Relaxed structures from a DFT study of SiCl2CH3 adsorbed on Co/Si-terminated CoSi(100)

They can include metastable forms and reference structures, such as a clean host or a free molecule. Learned potentials proposed many of the starting structures, and made any amorphous part.

A slab (CCl2Co48H3Si49), relaxed in rev-vdW-DF2 with the first 48 atoms held:
103
Lattice="12.4992 0 0 -3.1248 9.3744 0 0 0 25" pbc="T T F"
Co 0 2.219 6
Co 6.25 2.219 6
Co 3.125 5.344 6
Co 9.374 5.344 6
Co 0 8.469 6
Co 6.25 8.469 6
Si 0.983 0 6.055
Si 7.232 0 6.055
Si 4.107 3.125 6.055
Si 10.357 3.125 6.055
Si 0.983 6.25 6.055
Si 7.232 6.25 6.055
Si 4.687 0.58 6.874
Si 10.937 0.58 6.874
Co 2.468 1.562 6.929
Co 8.718 1.562 6.929
Si 1.562 3.704 6.874
Si 7.812 3.704 6.874
Co -0.657 4.687 6.929
Co 5.593 4.687 6.929
Si -1.562 6.829 6.874
Si 4.687 6.829 6.874
Co 2.468 7.812 6.929
Co 8.718 7.812 6.929
Co 4.687 2.468 8.21
Co 10.937 2.468 8.21
Co 1.562 5.593 8.21
Co 7.812 5.593 8.21
Co -1.562 8.718 8.21
Co 4.687 8.718 8.21
Si 0.58 1.562 8.264
Si 6.829 1.562 8.264
Si 3.704 4.687 8.264
Si 9.954 4.687 8.264
Si 0.58 7.812 8.264
Si 6.829 7.812 8.264
Co 5.344 0 9.139
Co 11.594 0 9.139
Si 3.125 0.983 9.084
Si 9.374 0.983 9.084
Co 2.219 3.125 9.139
Co 8.469 3.125 9.139
Si 0 4.107 9.084
Si 6.25 4.107 9.084
Co -0.906 6.25 9.139
Co 5.344 6.25 9.139
Si 3.125 7.232 9.084
Si 9.374 7.232 9.084
Co 0.026 2.214 10.416
Co 6.264 2.22 10.43
Co 3.134 5.339 10.433
Co 9.383 5.339 10.411
Co 0.017 8.464 10.424
Co 6.258 8.476 10.43
Si 7.229 0.009 10.506
Si 4.11 3.119 10.501
Si 10.367 3.115 10.469
Si 0.984 6.252 10.499
Si 7.229 6.252 10.479
Si -2.133 9.365 10.49
Si 4.696 0.564 11.312
Si 10.95 0.566 11.299
Co 2.491 1.524 11.317
Co 8.724 1.568 11.346
Si 1.577 3.687 11.306
Si 7.817 3.695 11.328
Co -0.633 4.667 11.301
Co 5.61 4.663 11.318
Si -1.542 6.812 11.303
Si 4.687 6.822 11.308
Co 2.476 7.783 11.325
Co 8.728 7.792 11.292
Co 4.75 2.487 12.624
Co 11.004 2.474 12.568
Co 1.587 5.604 12.624
Co 7.853 5.638 12.59
Co -1.524 8.694 12.61
Co 4.725 8.742 12.619
Si 9.966 4.651 12.704
Si 0.62 1.523 12.844
Si 3.727 4.669 12.848
Si 6.846 7.801 12.832
Si 6.88 1.56 12.901
Si 0.58 7.743 12.918
Co 2.218 3.058 13.409
Co 5.333 6.198 13.42
Si 9.439 7.188 13.45
Co 2.205 9.318 13.411
Co 8.465 9.315 13.409
Si 3.223 0.928 13.473
Si 9.48 0.946 13.473
Co 8.523 3.092 13.526
Si 0.095 4.03 13.472
Si 6.357 4.09 13.478
Co -0.981 6.068 13.539
Si 3.213 7.192 13.479
Si -1.71 5.538 15.576
Cl 9.358 3.779 15.678
Cl 9.439 6.994 16.41
H -0.025 4.201 16.803
C -0.614 5.101 17.037
H 0.082 5.935 17.214
H -1.205 4.926 17.946

A slab (CCl2Co48H3Si49), relaxed in rev-vdW-DF2 with the first 48 atoms held:
103
Lattice="12.4992 0 0 -3.1248 9.3744 0 0 0 25" pbc="T T F"
Co 0 2.219 6
Co 6.25 2.219 6
Co 3.125 5.344 6
Co 9.374 5.344 6
Co 0 8.469 6
Co 6.25 8.469 6
Si 0.983 0 6.055
Si 7.232 0 6.055
Si 4.107 3.125 6.055
Si 10.357 3.125 6.055
Si 0.983 6.25 6.055
Si 7.232 6.25 6.055
Si 4.687 0.58 6.874
Si 10.937 0.58 6.874
Co 2.468 1.562 6.929
Co 8.718 1.562 6.929
Si 1.562 3.704 6.874
Si 7.812 3.704 6.874
Co -0.657 4.687 6.929
Co 5.593 4.687 6.929
Si -1.562 6.829 6.874
Si 4.687 6.829 6.874
Co 2.468 7.812 6.929
Co 8.718 7.812 6.929
Co 4.687 2.468 8.21
Co 10.937 2.468 8.21
Co 1.562 5.593 8.21
Co 7.812 5.593 8.21
Co -1.562 8.718 8.21
Co 4.687 8.718 8.21
Si 0.58 1.562 8.264
Si 6.829 1.562 8.264
Si 3.704 4.687 8.264
Si 9.954 4.687 8.264
Si 0.58 7.812 8.264
Si 6.829 7.812 8.264
Co 5.344 0 9.139
Co 11.594 0 9.139
Si 3.125 0.983 9.084
Si 9.374 0.983 9.084
Co 2.219 3.125 9.139
Co 8.469 3.125 9.139
Si 0 4.107 9.084
Si 6.25 4.107 9.084
Co -0.906 6.25 9.139
Co 5.344 6.25 9.139
Si 3.125 7.232 9.084
Si 9.374 7.232 9.084
Co 0.015 2.214 10.43
Co 6.246 2.208 10.441
Co 3.132 5.345 10.436
Co 9.384 5.337 10.421
Co 0.021 8.474 10.434
Co 6.263 8.463 10.421
Si 4.108 3.125 10.495
Si 10.36 3.119 10.49
Si 0.986 6.255 10.495
Si 7.23 6.25 10.486
Si -2.144 9.371 10.479
Si 4.114 9.372 10.491
Si 4.726 0.589 11.306
Si 10.943 0.566 11.302
Co 8.746 1.533 11.303
Co 2.484 1.57 11.304
Si 1.579 3.691 11.332
Si 7.822 3.692 11.289
Co 5.597 4.65 11.317
Co -0.639 4.657 11.302
Si -1.559 6.803 11.3
Si 4.695 6.827 11.296
Co 2.478 7.812 11.346
Co 8.73 7.784 11.309
Co 10.991 2.491 12.619
Co 1.586 5.593 12.623
Co 7.862 5.619 12.593
Co -1.551 8.704 12.586
Co 4.74 8.734 12.612
Co 4.741 2.492 12.746
Si 0.598 1.543 12.82
Si 6.885 1.516 12.83
Si 3.698 4.706 12.807
Si 9.978 4.674 12.833
Si 0.616 7.743 12.848
Si 6.862 7.796 12.856
Si 3.147 0.796 13.301
Co 8.467 3.07 13.39
Si 6.387 4.079 13.431
Co -0.925 6.189 13.419
Co 5.329 6.2 13.39
Co 8.462 9.324 13.406
Si 9.471 0.946 13.478
Co 2.286 2.975 13.55
Si 0.065 4.069 13.456
Si 3.22 7.2 13.491
Si 9.452 7.181 13.48
Co 2.178 9.32 13.498
Si 4.292 2.688 14.985
Cl 5.068 0.748 15.769
Cl 2.237 2.702 15.9
H 4.664 4.871 16.121
H 6.135 3.855 16.228
C 5.037 3.847 16.274
H 4.724 3.494 17.269

A slab (CCl2Co48H3Si49), relaxed in rev-vdW-DF2 with the first 48 atoms held:
103
Lattice="12.4992 0 0 -3.1248 9.3744 0 0 0 25" pbc="T T F"
Co 0 2.219 6
Co 6.25 2.219 6
Co 3.125 5.344 6
Co 9.374 5.344 6
Co 0 8.469 6
Co 6.25 8.469 6
Si 0.983 0 6.055
Si 7.232 0 6.055
Si 4.107 3.125 6.055
Si 10.357 3.125 6.055
Si 0.983 6.25 6.055
Si 7.232 6.25 6.055
Si 4.687 0.58 6.874
Si 10.937 0.58 6.874
Co 2.468 1.562 6.929
Co 8.718 1.562 6.929
Si 1.562 3.704 6.874
Si 7.812 3.704 6.874
Co -0.657 4.687 6.929
Co 5.593 4.687 6.929
Si -1.562 6.829 6.874
Si 4.687 6.829 6.874
Co 2.468 7.812 6.929
Co 8.718 7.812 6.929
Co 4.687 2.468 8.21
Co 10.937 2.468 8.21
Co 1.562 5.593 8.21
Co 7.812 5.593 8.21
Co -1.562 8.718 8.21
Co 4.687 8.718 8.21
Si 0.58 1.562 8.264
Si 6.829 1.562 8.264
Si 3.704 4.687 8.264
Si 9.954 4.687 8.264
Si 0.58 7.812 8.264
Si 6.829 7.812 8.264
Co 5.344 0 9.139
Co 11.594 0 9.139
Si 3.125 0.983 9.084
Si 9.374 0.983 9.084
Co 2.219 3.125 9.139
Co 8.469 3.125 9.139
Si 0 4.107 9.084
Si 6.25 4.107 9.084
Co -0.906 6.25 9.139
Co 5.344 6.25 9.139
Si 3.125 7.232 9.084
Si 9.374 7.232 9.084
Co 0.008 2.214 10.41
Co 6.259 2.214 10.431
Co 3.142 5.34 10.425
Co 9.385 5.354 10.431
Co 0.026 8.463 10.419
Co 6.265 8.467 10.429
Si 4.108 3.128 10.499
Si 10.353 3.129 10.478
Si 0.991 6.239 10.492
Si 7.231 6.259 10.508
Si -2.133 9.365 10.471
Si 4.111 9.368 10.499
Si 4.704 0.564 11.301
Si 10.941 0.569 11.326
Co 2.489 1.545 11.298
Co 8.732 1.537 11.314
Si 1.579 3.688 11.304
Si 7.813 3.697 11.307
Co -0.645 4.668 11.296
Co 5.601 4.657 11.325
Si -1.548 6.816 11.306
Si 4.698 6.812 11.311
Co 2.493 7.773 11.317
Co 8.727 7.817 11.352
Co 4.71 2.478 12.624
Co 10.973 2.507 12.585
Co 1.603 5.568 12.612
Co 7.853 5.614 12.62
Co -1.493 8.729 12.574
Co 4.751 8.734 12.621
Si 0.59 1.528 12.71
Si 6.85 1.544 12.847
Si 9.977 4.677 12.841
Si 0.62 7.772 12.838
Si 3.708 4.613 12.916
Si 6.881 7.805 12.9
Co 8.459 3.072 13.415
Si 0.064 4.057 13.449
Co -0.907 6.192 13.424
Co 5.331 6.19 13.41
Co 2.22 9.306 13.404
Si 3.223 0.904 13.463
Si 9.475 0.962 13.471
Co 2.143 2.939 13.55
Si 6.339 4.064 13.479
Si 3.227 7.174 13.469
Si 9.486 7.201 13.488
Co 8.518 9.343 13.525
Si 1.577 2.24 15.606
Cl -0.141 0.747 15.674
Cl 3.016 1.065 16.645
H 0.035 3.92 16.59
C 0.955 3.42 16.929
H 1.723 4.19 17.103
H 0.756 2.892 17.872

A slab (CCl2Co48H3Si49), relaxed in rev-vdW-DF2 with the first 48 atoms held:
103
Lattice="12.4992 0 0 -3.1248 9.3744 0 0 0 25" pbc="T T F"
Co 0 2.219 6
Co 6.25 2.219 6
Co 3.125 5.344 6
Co 9.374 5.344 6
Co 0 8.469 6
Co 6.25 8.469 6
Si 0.983 0 6.055
Si 7.232 0 6.055
Si 4.107 3.125 6.055
Si 10.357 3.125 6.055
Si 0.983 6.25 6.055
Si 7.232 6.25 6.055
Si 4.687 0.58 6.874
Si 10.937 0.58 6.874
Co 2.468 1.562 6.929
Co 8.718 1.562 6.929
Si 1.562 3.704 6.874
Si 7.812 3.704 6.874
Co -0.657 4.687 6.929
Co 5.593 4.687 6.929
Si -1.562 6.829 6.874
Si 4.687 6.829 6.874
Co 2.468 7.812 6.929
Co 8.718 7.812 6.929
Co 4.687 2.468 8.21
Co 10.937 2.468 8.21
Co 1.562 5.593 8.21
Co 7.812 5.593 8.21
Co -1.562 8.718 8.21
Co 4.687 8.718 8.21
Si 0.58 1.562 8.264
Si 6.829 1.562 8.264
Si 3.704 4.687 8.264
Si 9.954 4.687 8.264
Si 0.58 7.812 8.264
Si 6.829 7.812 8.264
Co 5.344 0 9.139
Co 11.594 0 9.139
Si 3.125 0.983 9.084
Si 9.374 0.983 9.084
Co 2.219 3.125 9.139
Co 8.469 3.125 9.139
Si 0 4.107 9.084
Si 6.25 4.107 9.084
Co -0.906 6.25 9.139
Co 5.344 6.25 9.139
Si 3.125 7.232 9.084
Si 9.374 7.232 9.084
Co 0.013 2.214 10.419
Co 6.253 2.207 10.418
Co 9.385 5.333 10.429
Co 3.141 5.365 10.432
Co 0.018 8.459 10.432
Co 6.245 8.462 10.447
Si 4.103 3.135 10.475
Si 10.358 3.126 10.484
Si 7.235 6.242 10.496
Si 0.984 6.258 10.498
Si -2.136 9.363 10.49
Si 4.112 9.362 10.5
Si 4.689 0.562 11.32
Si 10.969 0.566 11.276
Co 2.48 1.538 11.291
Co 8.736 1.533 11.325
Si 1.563 3.693 11.299
Si 7.829 3.694 11.318
Co -0.648 4.656 11.316
Co 5.601 4.67 11.289
Si -1.553 6.807 11.306
Si 4.707 6.846 11.316
Co 8.746 7.773 11.308
Co 2.496 7.82 11.365
Co 4.699 2.49 12.593
Co 10.991 2.488 12.594
Co 1.588 5.596 12.603
Co 7.849 5.6 12.622
Co -1.5 8.733 12.616
Si 6.786 1.588 12.679
Si 0.616 1.556 12.839
Co 4.747 8.796 12.776
Si 9.955 4.625 12.872
Si 3.742 4.657 12.851
Si 0.61 7.787 12.857
Si 6.895 7.765 12.854
Si 9.567 0.901 13.407
Si 3.176 0.961 13.436
Co 2.207 3.076 13.407
Si 6.295 4.087 13.447
Co -0.922 6.184 13.409
Co 5.328 6.216 13.408
Si 3.196 7.084 13.443
Co 8.504 9.309 13.375
Co 8.41 2.998 13.476
Si 0.087 4.058 13.48
Si 9.478 7.177 13.473
Co 2.265 9.294 13.562
Si 4.216 9.258 14.973
Cl 8.045 1.944 15.649
Cl 5.299 0.139 15.895
H 6.059 8.083 16.124
C 4.989 8.226 16.34
H 4.503 7.241 16.395
H 4.877 8.734 17.309

A slab (CCl2Co48H3Si49), relaxed in rev-vdW-DF2 with the first 48 atoms held:
103
Lattice="12.4992 0 0 -3.1248 9.3744 0 0 0 25" pbc="T T F"
Co 0 2.219 6
Co 6.25 2.219 6
Co 3.125 5.344 6
Co 9.374 5.344 6
Co 0 8.469 6
Co 6.25 8.469 6
Si 0.983 0 6.055
Si 7.232 0 6.055
Si 4.107 3.125 6.055
Si 10.357 3.125 6.055
Si 0.983 6.25 6.055
Si 7.232 6.25 6.055
Si 4.687 0.58 6.874
Si 10.937 0.58 6.874
Co 2.468 1.562 6.929
Co 8.718 1.562 6.929
Si 1.562 3.704 6.874
Si 7.812 3.704 6.874
Co -0.657 4.687 6.929
Co 5.593 4.687 6.929
Si -1.562 6.829 6.874
Si 4.687 6.829 6.874
Co 2.468 7.812 6.929
Co 8.718 7.812 6.929
Co 4.687 2.468 8.21
Co 10.937 2.468 8.21
Co 1.562 5.593 8.21
Co 7.812 5.593 8.21
Co -1.562 8.718 8.21
Co 4.687 8.718 8.21
Si 0.58 1.562 8.264
Si 6.829 1.562 8.264
Si 3.704 4.687 8.264
Si 9.954 4.687 8.264
Si 0.58 7.812 8.264
Si 6.829 7.812 8.264
Co 5.344 0 9.139
Co 11.594 0 9.139
Si 3.125 0.983 9.084
Si 9.374 0.983 9.084
Co 2.219 3.125 9.139
Co 8.469 3.125 9.139
Si 0 4.107 9.084
Si 6.25 4.107 9.084
Co -0.906 6.25 9.139
Co 5.344 6.25 9.139
Si 3.125 7.232 9.084
Si 9.374 7.232 9.084
Co 0.011 2.214 10.43
Co 6.266 2.222 10.419
Co 3.135 5.344 10.428
Co 9.386 5.344 10.428
Co 0.01 8.465 10.418
Co 6.263 8.466 10.428
Si 7.232 0.004 10.493
Si 4.109 3.12 10.49
Si 10.356 3.124 10.493
Si 0.984 6.248 10.494
Si 7.233 6.249 10.497
Si -2.14 9.369 10.498
Si 4.703 0.569 11.289
Si 10.941 0.57 11.308
Co 2.483 1.53 11.313
Co 8.73 1.538 11.314
Si 1.572 3.695 11.302
Si 7.817 3.694 11.308
Co -0.64 4.663 11.31
Co 5.607 4.657 11.313
Si -1.552 6.825 11.307
Si 4.692 6.814 11.307
Co 2.481 7.795 11.316
Co 8.742 7.789 11.316
Co 4.727 2.462 12.597
Co 10.977 2.493 12.611
Co 1.615 5.617 12.615
Co 7.855 5.615 12.616
Co 4.733 8.734 12.602
Co -1.494 8.75 12.63
Si 0.597 1.544 12.829
Si 9.98 4.673 12.846
Si 6.856 7.795 12.841
Si 6.851 1.527 12.877
Si 3.741 4.657 12.854
Si 0.618 7.784 12.854
Co 2.22 3.06 13.391
Co 8.454 3.074 13.412
Co -0.908 6.196 13.41
Co 5.335 6.194 13.413
Co 8.458 9.322 13.419
Si 3.245 0.926 13.503
Si 9.464 0.95 13.476
Si 0.102 4.069 13.458
Si 6.338 4.058 13.471
Si 3.225 7.198 13.493
Si 9.479 7.2 13.472
Co 2.235 9.263 13.46
Si 1.958 9.327 15.635
Cl 3.045 0.855 16.024
H 6.181 2.048 16.362
H 7.176 0.617 16.748
C 6.151 1.018 16.747
Cl 1.697 7.516 16.683
H 5.767 1.024 17.777
